Relaxed structures: I-42m NiSi3P4(102) on R-3c Al2O3(01-12)

1 cell of NiSi3P4(102) on 3 of Al2O3(01-12), with [010] along [01-1-1]; the film is strained by −0.8% and −2.4% in the plane and +1.2% along its normal. The learned potential PET-MAD placed the film on the substrate, for up to three pairs of terminations. DFT then relaxed up to 6 Å on each side of the interface, with the rest of the substrate held and the rest of the film rigid, and the same atoms of each slab alone.

The interface (60 Al, 13 Ni, 90 O, 52 P and 39 Si atoms), relaxed in r2SCAN+rVV10:
254
Lattice="0 5.1145 0 -14.2472 0 0 0 0 56" pbc="T T F"
O -11.106 1.017 7.49
O -6.357 1.017 7.49
O -1.608 1.017 7.49
O -10.264 3.575 7.491
O -5.515 3.575 7.491
O -0.766 3.575 7.491
Al -9.633 0.123 7.898
Al -4.884 0.123 7.898
Al -0.135 0.123 7.898
Al -11.737 2.68 7.899
Al -6.988 2.68 7.899
Al -2.239 2.68 7.899
O -13.317 1.597 8.404
O -8.568 1.597 8.404
O -3.819 1.597 8.404
O -12.803 4.154 8.405
O -8.053 4.154 8.405
O -3.304 4.154 8.405
Al -11.89 0.474 9.179
Al -7.141 0.474 9.179
Al -2.392 0.474 9.179
Al -14.229 3.032 9.18
Al -9.48 3.032 9.18
Al -4.731 3.032 9.18
O -11.137 2.291 9.629
O -6.388 2.291 9.629
O -1.639 2.291 9.629
O -10.233 4.849 9.63
O -5.484 4.849 9.63
O -0.735 4.849 9.63
O -12.609 0.562 10.905
O -7.86 0.562 10.905
O -3.111 0.562 10.905
O -13.511 3.118 10.906
O -8.762 3.118 10.906
O -4.013 3.118 10.906
Al -11.872 2.348 11.291
Al -7.122 2.348 11.291
Al -2.373 2.348 11.291
Al -9.499 4.905 11.293
Al -4.75 4.905 11.293
Al -0.001 4.905 11.293
O -10.418 1.233 11.999
O -5.669 1.233 11.999
O -0.92 1.233 11.999
O -10.953 3.791 11.999
O -6.203 3.791 11.999
O -1.454 3.791 11.999
Al -11.873 0.119 12.707
Al -7.124 0.119 12.707
Al -2.374 0.119 12.707
Al -9.498 2.676 12.707
Al -4.749 2.676 12.707
Al 0 2.676 12.707
O -12.6 1.909 13.063
O -7.851 1.909 13.063
O -3.102 1.909 13.063
O -13.52 4.466 13.063
O -8.771 4.466 13.063
O -4.022 4.466 13.063
O -11.145 0.206 14.408
O -6.396 0.206 14.408
O -1.647 0.206 14.408
O -10.225 2.763 14.408
O -5.476 2.763 14.408
O -0.727 2.763 14.408
Al -11.873 1.996 14.763
Al -7.124 1.996 14.763
Al -2.374 1.996 14.763
Al -9.498 4.553 14.763
Al -4.749 4.553 14.763
Al 0 4.553 14.763
O -13.327 0.881 15.471
O -8.578 0.881 15.471
O -3.829 0.881 15.471
O -12.793 3.438 15.471
O -8.044 3.438 15.471
O -3.295 3.438 15.471
Al -9.498 2.323 16.179
Al -4.749 2.323 16.179
Al 0 2.323 16.179
Al -11.873 4.881 16.179
Al -7.124 4.881 16.179
Al -2.374 4.881 16.179
O -11.145 1.556 16.534
O -6.396 1.556 16.534
O -1.647 1.556 16.534
O -10.225 4.114 16.534
O -5.476 4.114 16.534
O -0.727 4.114 16.534
O -13.52 2.411 17.88
O -8.771 2.411 17.88
O -4.022 2.411 17.88
O -12.6 4.968 17.88
O -7.851 4.968 17.88
O -3.102 4.968 17.88
Al -11.873 1.643 18.235
Al -7.124 1.643 18.235
Al -2.374 1.643 18.235
Al -9.498 4.201 18.235
Al -4.749 4.201 18.235
Al 0 4.201 18.235
O -5.673 0.533 18.931
O -10.95 3.082 18.935
O -6.206 3.077 18.919
O -1.456 3.09 18.943
O -10.424 0.521 18.956
O -0.92 0.528 18.959
Al -9.494 1.956 19.64
Al -7.098 4.518 19.637
Al -4.759 1.976 19.682
Al -0.027 1.973 19.659
Al -11.848 4.533 19.669
Al -2.409 4.527 19.676
O -12.603 1.224 20.037
O -7.881 1.185 20.049
O -3.104 1.205 20.044
O -8.747 3.74 19.973
O -13.5 3.772 19.981
O -4.045 3.763 20.037
O -5.507 2.03 21.348
O -10.236 2.092 21.348
O -6.451 4.551 21.303
O -0.751 2.138 21.378
O -11.107 4.504 21.36
O -1.666 4.573 21.35
Al -9.421 3.772 21.622
Al -0.017 3.887 21.609
Al -11.922 1.496 21.722
Al -7.114 1.187 21.761
Al -2.397 1.346 21.78
Al -4.83 3.839 21.787
O -13.402 0.207 22.396
O -3.867 0.187 22.534
O -3.324 2.765 22.501
O -12.938 2.854 22.483
O -8.219 2.631 22.596
O -8.654 5.112 22.558
Al -11.953 4.411 23.023
Al -2.401 4.275 23.137
Al -9.536 1.401 23.214
Al -4.883 1.628 23.195
Al -0.047 1.614 23.23
O -11.236 0.948 23.301
O -6.427 0.732 23.388
O -1.608 0.788 23.367
Al -7.138 4.149 23.428
O -5.513 3.339 23.488
O -0.983 3.382 23.92
O -11.017 3.639 24.246
P -13.363 1.636 25.524
P -2.839 1.741 25.632
Si -11.465 2.833 25.596
Si -0.947 2.904 25.577
Ni -4.475 3.108 25.602
P -9.55 1.669 25.681
Si -7.86 3.221 25.698
P -6.164 1.814 25.923
Ni -13.303 0.472 27.4
P -11.628 4.245 27.389
P -4.46 4.235 27.401
P -0.81 4.367 27.364
Si -9.739 0.356 27.525
Si -2.682 0.526 27.473
Si -6.239 0.486 27.614
P -7.955 4.189 27.722
P -13.345 1.634 29.203
P -9.728 1.718 29.348
Si -11.569 3.009 29.302
Si -4.396 2.99 29.346
Si -0.844 3.046 29.256
P -2.594 1.66 29.45
P -6.257 1.75 29.426
Ni -8 2.944 29.439
P -7.982 4.207 31.12
Si -13.31 0.446 31.198
Si -9.758 0.431 31.197
Si -6.186 0.438 31.191
Ni -2.619 0.459 31.2
P -4.325 4.295 31.215
P -0.912 4.293 31.18
P -11.529 4.193 31.271
P -2.635 1.65 32.967
P -9.812 1.736 33.027
Ni -11.519 3.016 33.047
Si -7.962 3.004 33.045
Si -4.411 2.988 33.044
Si -0.838 2.996 33.037
P -6.182 1.636 33.117
P -13.225 1.737 33.062
P -11.534 4.207 34.814
Si -13.31 0.431 34.891
Si -9.738 0.438 34.884
Si -2.614 0.446 34.892
Ni -6.171 0.459 34.893
P -7.877 4.295 34.909
P -4.464 4.293 34.874
P -0.834 4.193 34.964
P -6.187 1.65 36.661
P -13.364 1.736 36.721
Si -11.514 3.004 36.738
Si -7.963 2.988 36.738
Si -4.391 2.996 36.731
Ni -0.824 3.016 36.74
P -9.733 1.636 36.811
P -2.529 1.737 36.756
P -0.839 4.207 38.508
Si -13.29 0.438 38.578
Si -6.166 0.446 38.585
Si -2.615 0.431 38.585
Ni -9.723 0.459 38.587
P -11.429 4.295 38.602
P -8.016 4.293 38.567
P -4.386 4.193 38.658
P -9.739 1.65 40.354
P -6.081 1.737 40.449
P -2.669 1.736 40.414
Si -11.515 2.988 40.431
Si -7.942 2.996 40.425
Ni -4.376 3.016 40.434
Si -0.819 3.004 40.432
P -13.286 1.636 40.505
P -4.391 4.207 42.201
Si -9.719 0.446 42.279
Si -6.167 0.431 42.278
Si -2.595 0.438 42.271
Ni -13.275 0.459 42.28
P -11.568 4.293 42.261
P -0.734 4.295 42.296
P -7.938 4.193 42.352
Ni -7.933 2.931 44.036
P -13.321 1.626 44.076
P -9.664 1.682 44.148
P -6.186 1.714 44.13
Si -11.508 2.958 44.125
Si -4.352 3.042 44.124
P -2.575 1.678 44.18
Si -0.814 3.05 44.156
P -7.974 4.142 45.777
Si -6.185 0.344 45.979
P -11.469 4.144 46.039
P -4.228 4.301 45.997
P -0.96 4.338 46.006
Si -13.244 0.444 46.085
Si -9.715 0.469 46.083
Ni -2.615 0.804 46.214
Ni -11.465 2.402 47.25
Si -4.178 2.364 47.186
Si -0.998 2.362 47.192
Si -7.89 3.005 47.749
P -6.135 1.521 47.859
P -13.326 1.577 47.953
P -9.614 1.587 47.983
P -2.597 1.75 48.519

The strained slab of I-42m NiSi3P4(102) alone (13 Ni, 52 P and 39 Si atoms), relaxed in r2SCAN+rVV10:
104
Lattice="0 5.1145 0 -14.2472 0 0 0 0 38.4" pbc="T T F"
P -13.365 1.665 7.431
P -2.624 1.492 7.944
P -6.432 1.746 7.997
P -9.832 1.674 8.174
Si -0.736 2.343 8.734
Ni -4.486 2.262 8.781
Si -11.856 2.388 8.795
Si -8.044 2.603 9.237
Ni -13.368 0.808 9.713
Si -5.986 0.604 9.83
Si -2.732 0.453 9.859
P -4.436 4.1 9.893
Si -9.865 0.399 9.991
P -11.798 4.31 9.973
P -0.753 4.324 9.95
P -7.917 4.522 10.217
P -13.401 1.652 11.744
Ni -8.015 2.926 11.683
P -9.795 1.73 11.841
P -6.242 1.687 11.818
Si -11.638 3.022 11.835
Si -4.415 2.96 11.834
Si -0.896 3.03 11.8
P -2.626 1.602 11.883
P -8.018 4.17 13.593
Si -13.345 0.409 13.67
Si -9.794 0.394 13.67
Si -6.221 0.401 13.663
Ni -2.655 0.422 13.672
P -11.564 4.156 13.743
P -4.36 4.258 13.688
P -0.947 4.256 13.652
P -2.67 1.613 15.44
P -13.26 1.7 15.534
P -9.847 1.699 15.499
Ni -11.554 2.979 15.519
Si -7.997 2.967 15.517
Si -4.446 2.951 15.517
Si -0.874 2.959 15.51
P -6.217 1.599 15.59
P -11.57 4.17 17.286
P -4.5 4.256 17.346
Si -13.346 0.394 17.363
Si -9.774 0.401 17.357
Ni -6.207 0.422 17.366
Si -2.65 0.409 17.364
P -0.869 4.156 17.437
P -7.912 4.258 17.381
P -6.222 1.613 19.133
P -13.399 1.699 19.193
P -2.565 1.7 19.228
Si -11.549 2.967 19.211
Si -7.998 2.951 19.21
Si -4.426 2.959 19.203
Ni -0.859 2.979 19.212
P -9.769 1.599 19.284
P -0.874 4.17 20.98
P -8.052 4.256 21.04
Si -13.326 0.401 21.05
Ni -9.759 0.422 21.059
Si -6.202 0.409 21.058
Si -2.651 0.394 21.057
P -4.421 4.156 21.13
P -11.464 4.258 21.075
P -9.774 1.613 22.827
P -6.117 1.7 22.922
P -2.704 1.699 22.887
Si -11.55 2.951 22.904
Si -7.978 2.959 22.897
Ni -4.411 2.979 22.906
Si -0.854 2.967 22.904
P -13.321 1.599 22.977
Si -2.63 0.401 24.744
P -4.426 4.17 24.674
P -11.604 4.256 24.733
Ni -13.311 0.422 24.753
Si -9.754 0.409 24.751
Si -6.203 0.394 24.751
P -7.973 4.156 24.824
P -0.769 4.258 24.768
P -13.357 1.589 26.549
Ni -7.969 2.894 26.508
P -9.699 1.645 26.62
P -6.222 1.677 26.602
Si -11.544 2.921 26.598
Si -4.387 3.005 26.597
Si -0.849 3.013 26.629
P -2.611 1.641 26.653
P -8.009 4.105 28.249
Si -6.221 0.307 28.451
P -11.505 4.107 28.511
P -4.263 4.264 28.469
P -0.995 4.301 28.479
Si -13.279 0.407 28.558
Si -9.75 0.432 28.555
Ni -2.651 0.767 28.686
Si -4.213 2.327 29.658
Si -1.033 2.325 29.665
Ni -11.5 2.365 29.722
Si -7.926 2.968 30.222
P -6.171 1.484 30.331
P -13.361 1.54 30.426
P -9.649 1.55 30.456
P -2.633 1.713 30.991
